Relaxed structures: I4/mcm CsN3(112) on Pnma BaCeO3(001)

1 cell of CsN3(112) on 1 of BaCeO3(001), with [11-1] along [100]; the film is strained by +2.1% and −4.6% in the plane and +1.4% along its normal. The learned potential PET-MAD placed the film on the substrate, for up to three pairs of terminations. DFT then relaxed up to 6 Å on each side of the interface, with the rest of the substrate held and the rest of the film rigid, and the same atoms of each slab alone.

The interface (12 Ba, 12 Ce, 12 Cs, 36 N and 36 O atoms), relaxed in r2SCAN+rVV10:
108
Lattice="6.2092 0 0 0 8.7649 0 0 0 50.4" pbc="T T F"
O 4.169 4.437 7.631
O 4.169 8.705 7.629
O 0.321 2.191 8.027
Ba 2.969 2.19 8.359
Ce 6.001 0.055 8.496
Ce 6.003 4.326 8.495
Ba 2.92 6.574 8.458
O 0.187 6.574 8.642
O 1.745 0.226 9.85
O 1.742 4.152 9.851
O 4.987 0.353 10.379
O 4.986 4.032 10.38
O 3.32 6.574 11.077
Ba 0.192 2.193 11.603
Ce 3.11 4.386 11.583
Ba 6.097 6.573 11.594
Ce 3.11 8.762 11.584
O 2.97 2.192 12.076
O 1.368 4.756 12.984
O 1.368 8.392 12.984
O 4.472 4.756 13.347
O 4.472 8.392 13.347
O 6.108 2.191 14.228
Ce 0 0 14.724
Ce 0 4.383 14.724
Ba 2.965 6.574 14.682
Ba 3.244 2.191 14.765
O 0.101 6.574 15.219
O 1.737 0.373 16.1
O 1.737 4.009 16.1
O 4.842 0.373 16.463
O 4.842 4.009 16.463
O 3.206 6.574 17.344
Ce 3.105 0 17.84
Ba 0.14 2.191 17.799
Ce 3.105 4.383 17.84
Ba 6.07 6.574 17.881
O 3.003 2.191 18.336
O 1.368 4.756 19.217
O 1.368 8.392 19.217
O 4.472 4.756 19.579
O 4.472 8.392 19.579
O 6.064 2.19 20.486
Ba 2.978 6.574 20.942
Ba 3.273 2.191 20.956
Ce 0.011 4.381 20.965
Ce 0.012 8.764 20.967
O 0.168 6.571 21.469
O 1.836 0.367 22.206
O 1.811 3.989 22.229
O 4.905 0.232 22.779
O 4.887 4.144 22.768
O 3.174 6.567 23.713
Ce 3.012 0.027 24.045
Ce 3.016 4.345 24.053
Ba 6.073 6.573 24.088
Ba 6.157 2.205 24.181
O 3.416 2.175 24.537
O 1.293 4.468 25.184
O 1.28 8.683 25.157
N 4.527 4.758 26.18
N 4.566 8.236 26.237
N 5.057 0.388 26.799
N 5.157 4.705 27.173
N 5.535 1.306 27.344
Cs 2.296 2.35 27.325
Cs 2.039 6.659 27.29
N 5.782 4.664 28.164
N 3.093 0.16 29.582
N 2.203 0.181 30.35
Cs 5.327 2.391 30.346
N 2.269 3.421 30.41
N 2.246 4.599 30.416
N 2.227 5.778 30.419
Cs 5.287 6.822 30.388
N 1.306 0.202 31.116
N 5.78 4.61 32.644
N 4.88 0.228 33.417
N 4.895 1.398 33.445
Cs 1.782 2.416 33.407
N 4.884 4.614 33.416
Cs 1.771 6.803 33.42
N 4.867 7.824 33.381
N 3.983 4.609 34.181
N 2.24 0.227 35.697
N 1.326 3.441 36.434
N 1.344 0.231 36.469
Cs 4.44 2.42 36.473
N 1.34 4.61 36.47
N 1.355 5.781 36.498
Cs 4.45 6.798 36.461
N 0.442 0.227 37.235
N 5.031 4.623 38.796
N 4.071 0.228 39.506
N 4.062 1.403 39.499
N 4.104 4.621 39.516
N 4.078 7.817 39.498
Cs 0.973 2.376 39.559
Cs 0.987 6.865 39.578
N 3.179 4.62 40.242
N 2.006 0.236 42.011
N 0.835 0.249 42.111
N 5.873 0.261 42.149
Cs 3.954 6.706 42.548
Cs 3.891 2.544 42.554
N 0.748 3.475 42.577
N 0.816 4.65 42.626
N 0.878 5.825 42.673

The strained slab of I4/mcm CsN3(112) alone (12 Cs and 36 N atoms), relaxed in r2SCAN+rVV10:
48
Lattice="6.2092 0 0 0 8.7649 0 0 0 30.24" pbc="T T F"
N 4.417 0.316 6.962
N 5.263 0.227 7.77
Cs 2.172 2.256 7.965
Cs 2.291 6.934 7.969
N 4.154 4.539 8.336
N 5.329 4.593 8.343
N 0.294 4.649 8.394
N 6.117 0.139 8.586
N 3.09 0.211 10.223
Cs 5.324 2.393 10.924
Cs 5.35 6.763 10.924
N 2.198 0.206 10.993
N 2.23 3.404 10.966
N 2.248 4.582 10.971
N 2.268 5.759 10.977
N 1.308 0.202 11.762
N 5.881 4.583 13.23
N 4.98 0.201 14.003
N 4.996 1.371 14.031
Cs 1.882 2.389 13.993
N 4.984 4.587 14.002
Cs 1.872 6.776 14.006
N 4.967 7.796 13.967
N 4.083 4.582 14.768
N 2.34 0.2 16.284
N 1.427 3.414 17.021
Cs 4.551 6.771 17.047
N 1.444 0.204 17.055
Cs 4.54 2.393 17.059
N 1.44 4.583 17.056
N 1.455 5.753 17.085
N 0.543 0.2 17.821
N 5.131 4.596 19.383
N 4.172 0.201 20.092
N 4.162 1.376 20.085
Cs 1.074 2.349 20.145
N 4.204 4.593 20.102
N 4.178 7.79 20.085
Cs 1.087 6.838 20.164
N 3.279 4.593 20.828
N 2.107 0.209 22.597
N 0.936 0.222 22.697
N 5.973 0.234 22.735
Cs 3.991 2.517 23.141
Cs 4.054 6.679 23.135
N 0.848 3.449 23.163
N 0.917 4.623 23.213
N 0.979 5.798 23.259

The interface (12 Ba, 12 Ce, 12 Cs, 36 N and 36 O atoms), relaxed in r2SCAN+rVV10:
108
Lattice="6.2092 0 0 0 8.7649 0 0 0 50.4" pbc="T T F"
O 2.114 4.449 7.582
O 2.113 8.697 7.58
O 5.881 2.192 8.009
Ba 3.34 6.573 8.447
Ce 0.283 0.072 8.451
Ba 3.258 2.191 8.507
Ce 0.283 4.31 8.453
O 6.104 6.575 8.675
O 4.644 0.202 10.028
O 4.643 4.18 10.029
O 1.418 0.55 10.2
O 1.416 3.826 10.199
O 2.903 6.573 11.045
Ce 3.075 0.004 11.605
Ba 6.104 2.191 11.584
Ce 3.073 4.38 11.604
Ba 6.164 6.576 11.56
O 3.244 2.191 12.109
O 1.368 4.756 12.998
O 1.368 8.392 12.998
O 4.472 4.756 13.361
O 4.472 8.392 13.361
O 6.108 2.191 14.242
Ce 0 0 14.738
Ce 0 4.383 14.738
Ba 2.965 6.574 14.697
Ba 3.244 2.191 14.779
O 0.101 6.574 15.234
O 1.737 0.373 16.115
O 1.737 4.009 16.115
O 4.842 0.373 16.477
O 4.842 4.009 16.477
O 3.206 6.574 17.358
Ba 0.14 2.191 17.813
Ce 3.105 0 17.854
Ce 3.105 4.383 17.854
Ba 6.07 6.574 17.895
O 3.003 2.191 18.35
O 1.368 4.756 19.231
O 1.368 8.392 19.231
O 4.472 4.756 19.594
O 4.472 8.392 19.594
O 0.144 2.192 20.482
Ce 6.176 0.009 20.975
Ba 3.055 2.193 21.012
Ce 6.176 4.376 20.976
Ba 3.009 6.574 20.977
O 6.143 6.576 21.508
O 4.622 0.561 22.459
O 4.614 3.83 22.451
O 1.542 0.235 22.596
O 1.535 4.155 22.598
O 3.225 6.581 23.695
Ce 3.236 0.05 24.108
Ba 0.056 2.188 24.089
Ce 3.241 4.345 24.105
Ba 0.061 6.575 24.13
O 2.773 2.208 24.602
O 4.944 4.466 25.259
O 4.931 8.682 25.276
N 1.646 4.929 26.212
N 1.676 8.32 26.157
N 1.175 4.032 26.823
N 1.095 8.392 27.177
Cs 3.968 2.054 27.364
N 0.715 3.14 27.421
Cs 4.172 6.496 27.375
N 0.519 8.448 28.196
N 3.168 4.229 29.65
Cs 0.937 1.984 30.376
N 4.063 4.204 30.413
N 4.002 0.971 30.467
Cs 0.975 6.324 30.473
N 4.036 7.379 30.482
N 4.021 8.558 30.476
N 4.963 4.179 31.175
N 0.492 8.559 32.702
N 1.406 3.007 33.439
Cs 4.501 1.986 33.478
N 1.392 4.177 33.475
N 1.377 5.347 33.503
Cs 4.491 6.364 33.465
N 1.388 8.563 33.474
N 2.289 8.558 34.239
N 4.032 4.176 35.755
Cs 1.822 1.982 36.518
N 4.929 4.18 36.527
Cs 1.832 6.369 36.531
N 4.946 7.39 36.492
N 4.933 8.559 36.528
N 4.917 0.965 36.556
N 5.83 4.175 37.293
N 1.241 8.572 38.854
Cs 5.285 2.049 39.636
N 2.194 3.001 39.556
N 2.201 4.177 39.564
N 2.211 5.352 39.557
Cs 5.299 6.325 39.617
N 2.168 8.569 39.574
N 3.094 8.569 40.3
N 4.266 4.185 42.068
N 0.399 4.21 42.207
N 5.437 4.198 42.169
Cs 2.318 1.89 42.606
Cs 2.382 6.493 42.612
N 5.525 7.424 42.635
N 5.394 1.009 42.73
N 5.456 8.599 42.684

The interface (12 Ba, 12 Ce, 12 Cs, 36 N and 36 O atoms), relaxed in r2SCAN+rVV10:
108
Lattice="6.2092 0 0 0 8.7649 0 0 0 50.4" pbc="T T F"
O 2.03 4.409 7.511
O 4.265 8.608 7.623
O 5.993 2.202 8.164
Ba 3.218 2.223 8.445
Ce 6.077 0.022 8.524
Ce 0.231 4.331 8.466
Ba 3.081 6.569 8.553
O 0.172 6.567 8.843
O 1.827 0.322 9.77
O 4.578 4.16 9.971
O 1.424 3.908 10.205
O 5.026 0.201 10.431
O 3.132 6.577 11.166
Ce 3.095 0.003 11.612
Ba 0.049 2.192 11.61
Ce 3.088 4.376 11.625
Ba 6.092 6.571 11.626
O 3.117 2.177 12.11
O 1.368 4.756 13.01
O 1.368 8.392 13.01
O 4.472 4.756 13.373
O 4.472 8.392 13.373
O 6.108 2.191 14.254
Ce 0 0 14.75
Ce 0 4.383 14.75
Ba 2.965 6.574 14.709
Ba 3.244 2.191 14.791
O 0.101 6.574 15.246
O 1.737 0.373 16.127
O 1.737 4.009 16.127
O 4.842 0.373 16.489
O 4.842 4.009 16.489
O 3.206 6.574 17.37
Ba 0.14 2.191 17.825
Ce 3.105 0 17.866
Ce 3.105 4.383 17.866
Ba 6.07 6.574 17.907
O 3.003 2.191 18.362
O 1.368 4.756 19.243
O 1.368 8.392 19.243
O 4.472 4.756 19.606
O 4.472 8.392 19.606
O 6.208 2.179 20.488
Ce 0.005 0.002 20.998
Ba 3.185 2.198 21
Ce 6.185 4.372 20.982
Ba 2.977 6.588 20.959
O 0.037 6.572 21.479
O 1.883 0.245 22.195
O 4.657 3.859 22.497
O 1.533 4.108 22.615
O 4.939 0.381 22.846
O 3.363 6.572 23.685
Ce 3.048 0.018 24.066
Ce 3.215 4.349 24.113
Ba 6.104 6.542 24.111
Ba 0.091 2.25 24.183
O 2.845 2.183 24.556
O 1.341 8.413 25.134
O 4.825 4.338 25.353
N 1.406 4.733 26.106
N 4.748 8.614 26.268
N 5.532 0.43 26.934
N 0.803 4.672 27.119
Cs 3.412 2.698 27.479
N 0.083 1.032 27.591
Cs 2.282 7.384 27.645
N 0.242 4.643 28.145
N 3.817 0.338 29.89
Cs 6.07 2.463 30.446
N 2.88 4.691 30.548
N 2.761 5.862 30.471
Cs 5.828 6.769 30.501
N 2.852 0.272 30.558
N 3.004 3.522 30.623
N 1.877 0.199 31.217
N 0.215 4.615 32.762
N 5.524 0.233 33.535
Cs 2.425 2.421 33.525
N 5.527 4.619 33.534
Cs 2.415 6.808 33.538
N 5.51 7.829 33.499
N 5.539 1.403 33.563
N 4.626 4.614 34.3
N 2.884 0.232 35.815
N 1.987 0.236 36.587
Cs 5.084 2.425 36.591
N 1.97 3.446 36.553
N 1.983 4.615 36.588
N 1.999 5.785 36.616
Cs 5.094 6.803 36.578
N 1.086 0.232 37.353
N 5.675 4.628 38.914
N 4.715 0.233 39.624
N 4.705 1.408 39.617
N 4.748 4.625 39.634
N 4.721 7.822 39.616
Cs 1.617 2.381 39.677
Cs 1.631 6.87 39.696
N 3.822 4.625 40.36
N 2.65 0.241 42.129
N 1.479 0.254 42.229
N 0.307 0.266 42.267
Cs 4.534 2.549 42.672
N 1.391 3.481 42.695
N 1.46 4.655 42.744
Cs 4.598 6.711 42.666
N 1.522 5.83 42.791
